Relaxed crystal structures

Cu2(PO4)F (C2/c), relaxed in r2SCAN+U:
{"group": "C2/c", "cell": {"a": 12.812, "b": 6.178, "c": 10.013, "beta": 119.58}, "sites": [["Cu", "8f", 0.0621, 0.2375, 0.0043], ["Cu", "8f", 0.1533, 0.3849, 0.3524], ["P", "8f", 0.1723, 0.1074, 0.8025], ["O", "8f", 0.0768, 0.0686, 0.6354], ["O", "8f", 0.1361, 0.303, 0.8672], ["O", "8f", 0.1844, 0.0857, 0.4053], ["O", "8f", 0.2056, 0.3459, 0.1891], ["F", "8f", 0.0215, 0.3836, 0.3998]]}

NaCu4O(PO4)2Cl (P21/c), relaxed in r2SCAN+U:
{"group": "P2_1/c", "cell": {"a": 8.434, "b": 6.403, "c": 16.52, "beta": 109.58}, "sites": [["Na", "4e", 0.3443, -0.0008, 0.3267], ["Cu", "2a", 0, 0, 0], ["Cu", "2c", 0, 0, 0.5], ["Cu", "4e", 0.1048, 0.2423, 0.664], ["Cu", "4e", 0.3036, 0.0038, 0.8473], ["Cu", "4e", 0.3275, 0.2464, 0.0534], ["P", "4e", 0.0356, 0.7451, 0.1901], ["P", "4e", 0.3835, 0.7361, 0.5159], ["O", "4e", 0.0168, 0.5539, 0.1315], ["O", "4e", 0.0599, 0.557, 0.6443], ["O", "4e", 0.0968, 0.2483, 0.5471], ["O", "4e", 0.1314, 0.2285, 0.7871], ["O", "4e", 0.1767, 0.7163, 0.2766], ["O", "4e", 0.2643, 0.5518, 0.512], ["O", "4e", 0.2972, 0.5566, 0.0174], ["O", "4e", 0.4319, 0.7194, 0.431], ["O", "4e", 0.4495, 0.2205, 0.9093], ["Cl", "4e", 0.4126, 0.2205, 0.7111]]}
